Relaxed surfaces of Hf2VFeAl2 (Cmcm)

Miller indices refer to the conventional cell with roughly a = 5.2 Å, b = 9.0 Å, c = 8.4 Å. A slab's termination, or an adsorbate's site, needn't be the most stable one. Unless it was free, the lattice is the bulk crystal's, which may come from another functional.

A (110) slab (12 Al, 6 Fe, 12 Hf and 6 V atoms, net moment 0.2 μB), relaxed in r2SCAN:
36
Lattice="5.1887 0 0 0 8.4023 0 0 0 27.2455" pbc="T T F"
Al 0.111 6.302 7.402
Hf 2.698 4.767 7.744
Hf 2.698 7.836 7.744
Al 3.802 2.101 8.232
Fe 1.273 2.101 8.514
V 0.02 0.013 9.044
V 0.02 4.188 9.044
Fe 3.978 6.302 9.75
Al 1.383 6.302 9.825
Hf 2.62 0.497 10.572
Hf 2.62 3.704 10.572
Al 5.105 2.101 10.674
Al 2.718 6.302 12.031
Hf 0.055 4.715 12.123
Hf 0.055 7.889 12.123
Al 1.255 2.101 12.891
Fe 3.865 2.101 12.894
V 2.668 0 13.623
V 2.668 4.201 13.623
Fe 1.471 6.302 14.351
Al 4.081 6.302 14.355
Hf 0.092 0.514 15.123
Hf 0.092 3.687 15.123
Al 2.618 2.101 15.215
Al 0.231 6.302 16.572
Hf 2.716 4.698 16.673
Hf 2.716 7.905 16.673
Al 3.953 2.101 17.42
Fe 1.358 2.101 17.496
V 0.127 4.215 18.202
V 0.127 8.389 18.202
Fe 4.063 6.302 18.731
Al 1.535 6.302 19.014
Hf 2.638 0.566 19.502
Hf 2.638 3.635 19.502
Al 0.036 2.101 19.843

A (001) slab (8 Al, 4 Fe, 8 Hf and 4 V atoms, net moment 0.3 μB), relaxed in r2SCAN with the first 8 atoms held:
24
Lattice="5.1887 0 0 -2.5206 4.5353 0 0 0 30.2124" pbc="T T F"
V 0 0 12.209
Hf 2.619 1.512 12.718
Al -0.051 1.587 14.31
Fe -1.322 3.83 14.31
Al 1.256 3.809 14.31
Hf 2.619 1.512 15.902
V 0 0 16.411
Hf 0.049 3.024 16.919
Hf 2.62 1.511 7.599
V 5.095 0.055 7.971
Hf 0.051 3.023 8.524
Al 1.39 0.741 10.098
Fe 3.973 0.715 10.055
Al 2.696 2.961 10.098
Hf 0.046 3.026 11.684
Al 1.421 0.726 18.513
Fe 3.992 0.704 18.495
Al 2.723 2.941 18.513
Hf 0.051 3.023 20.09
V 5.18 0.005 20.583
Hf 2.622 1.51 21.194
Fe -1.256 3.792 22.397
Al -0.016 1.557 22.665
Al 1.3 3.793 22.665

A (010) slab (12 Al, 6 Fe, 12 Hf and 6 V atoms, net moment 0.4 μB), relaxed in r2SCAN:
36
Lattice="5.2619 0 0 0 8.4023 0 0 0 26.927" pbc="T T F"
Fe 2.631 2.101 7.633
Hf 0 0.616 7.651
Hf 0 3.585 7.651
Al 1.286 6.302 8.122
Al 3.976 6.302 8.122
V 2.631 4.207 8.973
V 2.631 8.397 8.973
Al 1.275 2.101 9.862
Al 3.987 2.101 9.862
Hf 0 4.712 10.433
Fe 2.631 6.302 10.388
Hf 0 7.891 10.433
Hf 2.631 0.516 11.991
Hf 2.631 3.685 11.991
Fe 0 2.101 12.098
Al 1.339 6.302 12.591
Al 3.923 6.302 12.591
V 0 0 13.464
V 0 4.201 13.464
Al 1.339 2.101 14.336
Al 3.923 2.101 14.336
Fe 0 6.302 14.829
Hf 2.631 4.717 14.936
Hf 2.631 7.887 14.936
Hf 0 0.511 16.494
Fe 2.631 2.101 16.539
Hf 0 3.69 16.494
Al 1.275 6.302 17.065
Al 3.987 6.302 17.065
V 2.631 0.006 17.954
V 2.631 4.195 17.954
Al 1.286 2.101 18.805
Al 3.976 2.101 18.805
Hf 0 4.817 19.276
Fe 2.631 6.302 19.294
Hf 0 7.786 19.276

A (101) slab (20 Al, 10 Fe, 20 Hf and 10 V atoms, net moment 0.2 μB), relaxed in r2SCAN with the first 24 atoms held:
60
Lattice="8.9445 0 0 0 9.914 0 0 0 25.3039" pbc="T T F"
Fe 1.391 1.78 11.114
Fe 3.082 6.737 11.114
Hf 5.964 3.13 11.96
Hf 7.453 8.087 11.96
Al 3.623 1.096 12.207
V 0 3.561 12.229
Al 0.849 6.053 12.207
V 4.472 8.518 12.229
Al 8.095 1.068 12.252
Al 5.321 6.025 12.252
Hf 2.981 3.991 12.499
Hf 1.491 8.948 12.499
Fe 5.863 0.384 13.344
Fe 7.554 5.341 13.344
Hf 1.491 1.733 14.189
Hf 2.981 6.69 14.189
Al 5.321 4.657 14.437
Al 8.095 9.614 14.437
V 4.472 2.164 14.459
Al 0.849 4.629 14.482
V 0 7.121 14.459
Al 3.623 9.585 14.482
Hf 7.453 2.595 14.729
Hf 5.964 7.552 14.729
Hf 7.513 0.745 7.693
Al 8.069 3.744 7.7
Al 3.514 3.925 7.695
Hf 5.904 5.702 7.693
Al 5.348 8.701 7.7
Al 0.959 8.882 7.695
V 4.57 1.394 7.822
V 8.847 6.351 7.822
Hf 1.42 1.824 8.181
Hf 3.052 6.781 8.181
Fe 5.82 3.113 8.879
Fe 7.597 8.07 8.879
Hf 1.469 4.547 9.757
Hf 3.004 9.504 9.757
Al 3.583 2.486 10.01
Al 8.088 2.497 9.967
V 4.476 4.955 9.974
Al 0.889 7.443 10.01
Al 5.328 7.454 9.967
V 8.941 9.912 9.974
Hf 5.928 0.432 10.254
Hf 7.489 5.389 10.254
Fe 3.06 3.952 15.543
Fe 1.412 8.909 15.543
Hf 5.96 0.334 16.362
Hf 7.456 5.291 16.362
V 0.113 0.818 16.662
Hf 2.986 1.374 16.749
V 4.36 5.775 16.662
Hf 1.487 6.331 16.749
Al 5.259 3.214 16.758
Al 0.9 3.387 16.789
Al 8.158 8.171 16.758
Al 3.573 8.344 16.789
Fe 7.568 2.555 17.355
Fe 5.849 7.512 17.355
